Relaxed crystal structures

TaCl4 (C2/m), relaxed in r2SCAN+rVV10:
{"group": "C2/m", "cell": {"a": 11.758, "b": 6.752, "c": 8.178, "beta": 131.79}, "sites": [["Ta", "4g", 0, 0.2185, 0], ["Cl", "4i", 0.2172, 0, 0.1815], ["Cl", "4i", 0.3116, 0, 0.8422], ["Cl", "8j", 0.0298, 0.2446, 0.3076]]}

Ta2O2Cl5 (C2/m), relaxed in r2SCAN+rVV10:
{"group": "C2/m", "cell": {"a": 12.704, "b": 3.815, "c": 16.348, "beta": 102.83}, "sites": [["Ta", "4i", 0.0561, 0, 0.0876], ["Ta", "4i", 0.2034, 0, 0.3195], ["O", "4i", 0.0618, 0.5, 0.0921], ["O", "4i", 0.1947, 0.5, 0.3065], ["Cl", "4i", 0.1375, 0, 0.9659], ["Cl", "4i", 0.2467, 0, 0.1745], ["Cl", "4i", 0.011, 0, 0.2292], ["Cl", "4i", 0.3835, 0, 0.3777], ["Cl", "4i", 0.1344, 0, 0.4366]]}

Ta2O3Cl4 (C2/m), relaxed in r2SCAN+rVV10:
{"group": "C2/m", "cell": {"a": 19.497, "b": 3.814, "c": 10.866, "beta": 111.02}, "sites": [["Ta", "4i", 0.0374, 0, 0.891], ["Ta", "4i", 0.1731, 0, 0.2166], ["O", "4i", 0.0605, 0, 0.1021], ["O", "4i", 0.045, 0.5, 0.9033], ["O", "4i", 0.1659, 0.5, 0.1974], ["Cl", "4i", 0.0241, 0, 0.674], ["Cl", "4i", 0.1731, 0, 0.9786], ["Cl", "4i", 0.2987, 0, 0.2828], ["Cl", "4i", 0.1616, 0, 0.4172]]}

TaNCl2 (P21/m), relaxed in r2SCAN+rVV10:
{"group": "P2_1/m", "cell": {"a": 6.902, "b": 4.022, "c": 7.052, "beta": 94.06}, "sites": [["Ta", "2e", 0.1511, 0.25, 0.9541], ["N", "2e", 0.8822, 0.25, 0.018], ["Cl", "2e", 0.3996, 0.25, 0.1925], ["Cl", "2e", 0.184, 0.25, 0.6355]]}

TaCl (P63/m), relaxed in r2SCAN+rVV10:
{"group": "P6_3/m", "cell": {"a": 8.303, "c": 4.594}, "sites": [["Ta", "6h", 0.7943, 0.9532, 0.25], ["Cl", "6h", 0.4107, 0.0927, 0.25]]}

TaCl (P63), no spin, relaxed in r2SCAN+rVV10:
{"group": "P6_3", "cell": {"a": 9.007, "c": 4.536}, "sites": [["Ta", "6c", 0.1464, 0.942, 0.25], ["Cl", "6c", 0.4312, 0.1069, 0.5012]]}

Ta2O3Cl4 (C2/m), relaxed in r2SCAN:
{"group": "C2/m", "cell": {"a": 20.106, "b": 3.82, "c": 11.29, "beta": 111.95}, "sites": [["Ta", "4i", 0.0361, 0, 0.8955], ["Ta", "4i", 0.1698, 0, 0.2132], ["O", "4i", 0.0593, 0, 0.0999], ["O", "4i", 0.0435, 0.5, 0.9069], ["O", "4i", 0.1625, 0.5, 0.1953], ["Cl", "4i", 0.0223, 0, 0.6856], ["Cl", "4i", 0.169, 0, 0.9829], ["Cl", "4i", 0.2923, 0, 0.2783], ["Cl", "4i", 0.1607, 0, 0.4078]]}

Ta2O3Cl4 (C2/m), relaxed in r2SCAN+D4:
{"group": "C2/m", "cell": {"a": 19.734, "b": 3.816, "c": 11.005, "beta": 111.11}, "sites": [["Ta", "4i", 0.0371, 0, 0.8925], ["Ta", "4i", 0.1713, 0, 0.2154], ["O", "4i", 0.0597, 0, 0.1012], ["O", "4i", 0.0446, 0.5, 0.9042], ["O", "4i", 0.1641, 0.5, 0.197], ["Cl", "4i", 0.0242, 0, 0.6782], ["Cl", "4i", 0.1715, 0, 0.9803], ["Cl", "4i", 0.2953, 0, 0.2808], ["Cl", "4i", 0.1603, 0, 0.4139]]}
